Relaxed surfaces of Be2GeSiAs4 (I-4)

Miller indices refer to the conventional cell with roughly a = 5.4 Å, c = 10.8 Å. A slab's termination, or an adsorbate's site, needn't be the most stable one. Unless it was free, the lattice is the bulk crystal's, which may come from another functional.

A (110) slab (12 As, 6 Be, 3 Ge and 3 Si atoms), relaxed in r2SCAN with the first 8 atoms held:
24
Lattice="6.5777 0 0 -2.197 6.1999 0 0 0 23.561" pbc="T T F"
As 2.231 5.528 10.746
Be 0 0 10.809
Ge 2.19 3.1 10.809
As -0.084 2.251 10.873
As -1.117 5.359 12.599
Si 3.289 0 12.707
Be -1.099 3.1 12.707
As 3.344 2.363 12.815
As 1.978 5.434 6.783
As -0.064 2.462 6.874
Ge 6.218 0.124 7.414
Be 1.93 3.339 7.453
As 3.28 2.249 8.801
Be 1.161 6.19 8.84
Si -1.091 3.098 8.891
As -0.988 5.455 8.998
Ge 6.571 0.01 14.621
As 0.095 2.432 14.562
Be 2.265 3.087 14.688
As 2.109 5.336 14.663
Be 3.023 0.229 16.076
Si 5.123 3.259 16.08
As 3.165 2.349 16.719
As -1.15 5.496 16.699

A (100) slab (16 As, 8 Be, 4 Ge and 4 Si atoms), relaxed in r2SCAN:
32
Lattice="5.368 0 0 0 10.7441 0 0 0 24.8788" pbc="T T F"
As 0.624 1.156 7.018
As 4.366 9.976 7.019
Ge 2.559 0.184 8.409
Si 4.949 2.85 8.54
Be 5.054 8.536 8.602
Be 3.351 4.593 8.777
As 4.052 6.673 9.487
As 1.45 3.855 9.677
As 1.291 9.364 9.789
As 3.923 1.369 10.05
Ge 0.114 5.353 11.049
Si 2.728 7.986 11.038
Be 5.31 10.71 11.093
Be 2.603 2.662 11.21
As 1.227 1.333 12.353
As 4.126 9.357 12.412
As 3.926 3.985 12.467
As 1.457 6.705 12.526
Be 0.081 8.034 13.668
Si 5.324 2.614 13.841
Be 2.742 5.338 13.786
Ge 2.57 10.725 13.83
As 4.129 6.741 14.829
As 1.393 3.992 15.09
As 1.234 9.227 15.202
As 4 1.301 15.392
Be 4.701 9.965 16.102
Be 2.998 3.164 16.277
Si 3.103 8.222 16.338
Ge 0.125 5.556 16.47
As 3.686 4.604 17.86
As 2.06 6.528 17.86

A (121) slab (20 As, 10 Be, 5 Ge and 5 Si atoms), relaxed in r2SCAN with the first 15 atoms held:
40
Lattice="6.5777 0 0 -0.0067 10.0447 0 0 0 25.4082" pbc="T T F"
As 4.34 4.951 10.649
Be 2.19 4.304 10.844
As 3.3 8.711 11.212
Si 1.092 7.892 11.43
As 2.275 2.197 11.636
Ge 0 1.434 12.015
As 1.037 5.663 12.222
Be 5.479 5.022 12.601
As 6.53 9.255 12.991
Be 4.381 8.609 13.187
As 5.497 2.971 13.555
Si 3.289 2.152 13.773
As 4.465 6.501 13.979
Ge 2.19 5.739 14.358
As 3.227 9.968 14.565
As 4.193 4.188 7.031
As 3.446 6.584 7.363
Ge 2.362 2.815 7.825
As 2.341 0.504 7.996
Be 1.453 6.416 8.313
Be 0.363 0.127 8.85
As 0.951 4.384 8.863
Si 5.347 3.604 9.076
As 0.123 7.963 9.247
Ge 4.361 7.118 9.592
As 5.379 1.345 9.817
Be 3.23 0.707 10.196
Be 1.092 9.331 14.932
As 2.112 3.518 15.323
Be 6.502 2.976 15.615
As 0.987 7.231 15.834
Si 5.365 6.326 16.176
As 0.057 0.843 16.279
Ge 4.449 9.934 16.741
Be 3.62 3.326 16.931
As 5.558 4.263 17.197
Be 2.278 7.947 17.427
Si 1.666 0.054 17.725
As 4.422 7.76 17.803
As 3.37 1.497 18.231

A (102) slab (24 As, 12 Be, 6 Ge and 6 Si atoms), relaxed in r2SCAN with the first 16 atoms held:
48
Lattice="5.368 0 0 0 15.1886 0 0 0 23.5647" pbc="T T F"
As 1.31 0.105 10.747
Be 2.684 1.9 10.816
As 1.463 3.804 10.776
Be 2.684 5.697 10.816
Si 2.684 9.494 10.816
As 1.221 11.353 10.821
Ge 2.684 13.291 10.816
As 1.374 7.527 10.919
As 3.994 5.802 12.646
Si 0 0.003 12.714
As 3.905 1.862 12.719
Ge 0 3.8 12.714
Be 0 7.597 12.714
As 4.147 9.501 12.675
Be 0 11.394 12.714
As 4.058 13.224 12.818
As 1.18 3.879 6.841
As 1.315 7.6 6.781
As 1.195 11.322 6.833
As 1.183 15.102 6.824
Be 2.342 5.753 7.41
Be 2.322 9.466 7.414
Ge 2.357 1.886 7.461
Si 2.309 13.155 7.467
Ge 0.078 7.611 8.818
As 4.014 9.6 8.842
Si 0.006 3.844 8.902
As 3.931 5.691 8.923
Be 0.036 11.379 8.872
As 4.172 13.282 8.864
Be 0.013 15.178 8.886
As 4.121 1.828 9.043
As 1.376 11.499 14.528
As 1.475 0.025 14.581
As 1.234 7.515 14.615
Ge 2.687 9.442 14.631
Be 2.684 13.315 14.63
Be 2.735 1.911 14.673
As 1.399 3.73 14.735
Si 2.756 5.687 14.703
Si 5.024 11.401 16.046
Ge 4.977 0.128 16.108
Be 5.011 3.847 16.095
Be 5.03 7.547 16.127
As 3.845 2.039 16.735
As 3.95 5.706 16.669
As 3.97 9.464 16.736
As 3.831 13.267 16.702

A (112) slab (16 As, 8 Be, 4 Ge and 4 Si atoms), relaxed in r2SCAN with the first 16 atoms held:
32
Lattice="6.5777 0 0 0 7.5914 0 0 0 24.0492" pbc="T T F"
As 2.275 3.732 10.05
As 5.497 5.802 10.058
As 2.15 0.063 10.227
As 5.424 1.79 10.162
Be 0 0 10.899
Be 3.289 1.898 10.899
Ge 0 3.796 10.899
Si 3.289 5.694 10.899
As 0.084 7.528 13.15
As 3.307 2.006 13.158
As 6.537 3.859 13.327
As 3.234 5.585 13.262
Ge 4.387 0 13.999
Si 1.099 1.898 13.999
Be 4.387 3.796 13.999
Be 1.099 5.694 13.999
As 1.08 1.926 6.787
As 4.468 7.559 6.803
As 4.357 3.838 7.395
As 1.051 5.545 7.438
Be 2.19 3.666 7.685
Be 5.463 5.745 7.732
Ge 2.242 0.027 7.755
Si 5.526 1.839 7.777
As 4.364 3.723 16.296
As 1.146 5.626 16.298
As 1.104 1.825 16.37
As 4.359 7.583 16.484
Be 5.508 1.881 16.609
Be 2.153 7.512 16.61
Si 5.522 5.612 17.043
Ge 2.203 3.743 17.588

A (114) slab (20 As, 10 Be, 5 Ge and 5 Si atoms), relaxed in r2SCAN with the first 16 atoms held:
40
Lattice="7.5914 0 0 3.7957 9.2999 0 0 0 23.8257" pbc="T T F"
As 9.381 5.463 10.225
Si 1.898 3.101 10.281
Be 5.694 3.101 10.281
As 5.802 5.36 10.298
As 3.859 8.629 11.335
Ge 3.796 6.202 11.378
Be 7.591 6.202 11.378
As 7.528 8.452 11.46
As 5.585 2.365 12.417
Be 1.898 0.002 12.474
Si 5.694 0.002 12.474
As 2.006 2.261 12.491
As 7.655 5.531 13.528
Be 3.796 3.103 13.57
Ge 7.591 3.103 13.57
As 3.732 5.354 13.653
As 3.792 5.673 6.722
As 7.551 5.784 6.792
Ge 8.475 3.73 7.372
Be 3.167 3.767 7.47
As 5.617 8.585 7.858
Be 9.561 6.133 8.024
Si 5.605 6.226 8.076
As 9.673 8.298 8.529
Be 0.127 0.095 9.072
As 3.874 2.448 9.135
Ge 7.537 9.286 9.101
As 7.525 2.358 9.194
As 5.745 8.547 14.616
Si 5.743 6.184 14.713
Be 9.444 6.203 14.673
As 9.505 8.482 14.709
Be 0.045 0.035 15.252
As 3.831 2.465 15.797
As 7.51 2.142 15.883
Ge 7.587 9.204 16.199
Si 1.796 3.445 16.358
Be 5.762 3.423 16.371
As 6.273 5.474 16.94
As 8.797 5.569 16.897

A (211) slab (20 As, 10 Be, 5 Ge and 5 Si atoms), relaxed in r2SCAN with the first 15 atoms held:
40
Lattice="6.5777 0 0 0.0067 10.0447 0 0 0 25.4466" pbc="T T F"
As 2.238 2.034 10.777
Si 3.296 7.893 11.05
As 1.087 8.631 11.468
Ge 2.197 4.306 11.636
As 6.5 5.116 11.898
Be 1.099 0.719 12.221
As 5.541 1.442 12.4
Be 0.007 7.176 12.807
As 4.435 7.775 13.12
Si 5.486 3.589 13.393
As 3.277 4.326 13.811
Ge 4.387 0.001 13.979
As 2.113 0.812 14.241
Be 3.296 6.459 14.564
As 1.16 7.182 14.743
Ge 4.609 3.715 6.956
As 2.141 3.638 7.11
As 0.975 0.074 7.545
As 6.449 6.318 8.159
Be 2.903 9.639 8.236
Be 1.829 5.425 8.414
Si 1.132 2.203 8.675
As 5.469 2.854 9.089
Ge 0.109 8.468 9.187
As 4.448 9.416 9.664
Be 5.552 5.035 9.808
As 3.371 5.752 10.033
Be 4.382 1.49 10.469
Be 2.257 2.857 15.22
As 0.088 3.448 15.505
Si 1.115 9.273 15.817
As 5.425 0.062 16.22
Ge 0.134 5.741 16.313
Be 5.118 2.281 16.557
As 4.486 6.56 16.573
Be 4.046 8.606 17.102
As 3.152 2.774 17.429
Si 3.113 5.027 17.543
As 2.032 8.776 17.981
As 1.358 6.345 18.39

A (116) slab (28 As, 14 Be, 7 Ge and 7 Si atoms), relaxed in r2SCAN with the first 24 atoms held:
56
Lattice="7.5914 0 0 0 12.5907 0 0 0 24.0903" pbc="T T F"
Be 0 5.725 10.189
Ge 3.796 5.725 10.189
Be 1.898 12.02 10.189
Si 5.694 12.02 10.189
As 5.585 1.766 10.545
As 2.006 1.651 10.599
As 3.859 8.123 10.57
As 7.528 7.927 10.662
Ge 0 2.292 11.809
Be 3.796 2.292 11.809
Si 1.898 8.587 11.809
Be 5.694 8.587 11.809
As 0.063 4.69 12.189
As 5.802 10.809 12.218
As 1.79 10.924 12.164
As 3.732 4.494 12.282
Be 1.898 5.155 13.428
Si 5.694 5.155 13.428
Be 0 11.45 13.428
Ge 3.796 11.45 13.428
As 3.859 1.257 13.809
As 2.006 7.376 13.838
As 5.585 7.491 13.784
As 7.528 1.061 13.901
As 7.557 2.478 7.134
As 2.009 8.721 7.09
As 3.776 2.556 7.182
As 5.653 8.751 7.173
Ge 4.682 0.421 7.396
Be 6.988 0.456 7.519
Be 2.566 6.687 7.504
Si 4.823 6.678 7.485
Si 1.82 2.796 8.487
Be 5.744 2.829 8.46
Ge 0.097 9.063 8.46
Be 3.741 9.136 8.461
As 1.782 5.162 8.938
As 5.811 5.098 8.953
As 3.733 11.404 9.007
As 0.071 11.503 8.972
Be 5.638 1.596 15.055
Si 1.954 1.672 15.128
Be 3.857 7.865 15.07
Ge 7.533 7.949 15.136
As 5.809 3.809 15.436
As 1.788 4.097 15.495
As 3.691 10.061 15.528
As 0.023 10.442 15.53
Ge 3.899 4.938 16.325
Be 7.473 4.926 16.3
Be 1.981 11.233 16.278
Si 5.535 11.235 16.281
As 5.004 0.669 17.15
As 2.474 0.579 17.187
As 4.496 7.001 17.233
As 6.998 6.842 17.277

A (101) slab (24 As, 12 Be, 6 Ge and 6 Si atoms), relaxed in r2SCAN with the first 24 atoms held:
48
Lattice="6.5777 0 0 -2.197 9.8015 0 0 0 28.9455" pbc="T T F"
Be 4.387 0.979 11.191
Be 0 5.88 11.191
As 3.234 2.831 11.752
As -1.153 7.732 11.752
Be 1.099 2.449 12.392
Be 3.289 7.35 12.392
As 0.084 4.407 12.894
As 2.275 9.308 12.894
Ge 4.387 3.919 13.592
Ge 0 8.82 13.592
As 1.117 1.104 14.21
As 3.307 6.005 14.21
Si 5.486 0.488 14.793
Si 1.099 5.389 14.793
As 4.347 2.432 15.512
As -0.041 7.333 15.512
Be 2.197 1.958 15.993
Be 4.387 6.859 15.993
As 1.044 3.81 16.554
As 3.234 8.711 16.554
Be 5.486 3.428 17.194
Be 1.099 8.329 17.194
As 2.281 0.485 17.696
As 4.472 5.386 17.696
As 1.287 6.275 7.142
As 2.094 4.026 7.913
Be -0.716 6.594 8.042
As 4.574 8.405 7.983
Ge 2.316 7.798 8.805
Ge 0.213 3.152 9.139
As 3.403 0.152 9.27
As 5.356 4.997 9.427
Si -0.942 9.248 9.905
Si 3.158 4.476 10.059
As 0.008 1.361 10.69
As 2.131 6.419 10.796
Ge 2.201 4.877 18.436
Ge -2.149 9.773 18.419
As 5.491 2.047 18.979
As 1.021 6.996 19.066
Si 3.44 1.031 19.671
Si -1.227 6.412 19.671
Be 2.116 8.588 20.151
As 2.196 3.103 20.352
As 4.328 8.45 20.443
Be -0.052 3.294 20.474
Be 3.855 4.151 21.165
As -0.891 5.04 21.583

A (110) slab (24 As, 12 Be, 6 Ge and 6 Si atoms), relaxed in r2SCAN:
48
Lattice="7.5914 0 0 0 10.7441 0 0 0 25.414" pbc="T T F"
As 5.517 1.506 6.762
As 1.968 1.44 6.899
Ge 7.452 0.442 7.382
Be 3.816 0.344 7.486
As 7.558 4.013 8.656
Be 5.695 2.689 8.847
As 3.889 4.063 8.772
As 3.73 9.313 8.802
Si 1.972 2.775 8.882
As 0.045 9.287 8.922
Be 1.907 8.191 9.33
Si 5.68 8.151 9.281
As 5.808 1.298 10.684
Ge 0.01 5.207 10.72
Be 3.791 5.189 10.686
As 1.755 1.33 10.825
As 2.01 6.595 10.801
As 5.575 6.564 10.917
Ge 3.767 10.725 10.913
Be 7.588 10.683 10.864
As 3.74 3.897 12.551
As 7.535 9.289 12.612
Be 1.89 2.615 12.664
Si 5.702 2.577 12.662
As 0.057 3.917 12.802
Si 1.89 7.949 12.752
Be 5.701 7.987 12.75
As 3.852 9.269 12.863
As 2.017 1.192 14.497
Be 0.003 5.311 14.55
Ge 3.824 5.353 14.501
As 5.582 1.223 14.613
As 5.836 6.702 14.589
As 1.783 6.67 14.73
Be 3.8 10.561 14.728
Ge 7.582 10.579 14.694
Si 1.912 2.779 16.133
Be 5.685 2.819 16.084
As 7.546 3.915 16.492
Si 5.619 8.147 16.532
As 3.861 3.941 16.612
Be 1.896 8.061 16.567
As 3.703 9.435 16.642
As 0.033 9.385 16.758
Be 3.776 5.716 17.928
Ge 0.14 5.814 18.033
As 5.623 6.812 18.515
As 2.074 6.878 18.652
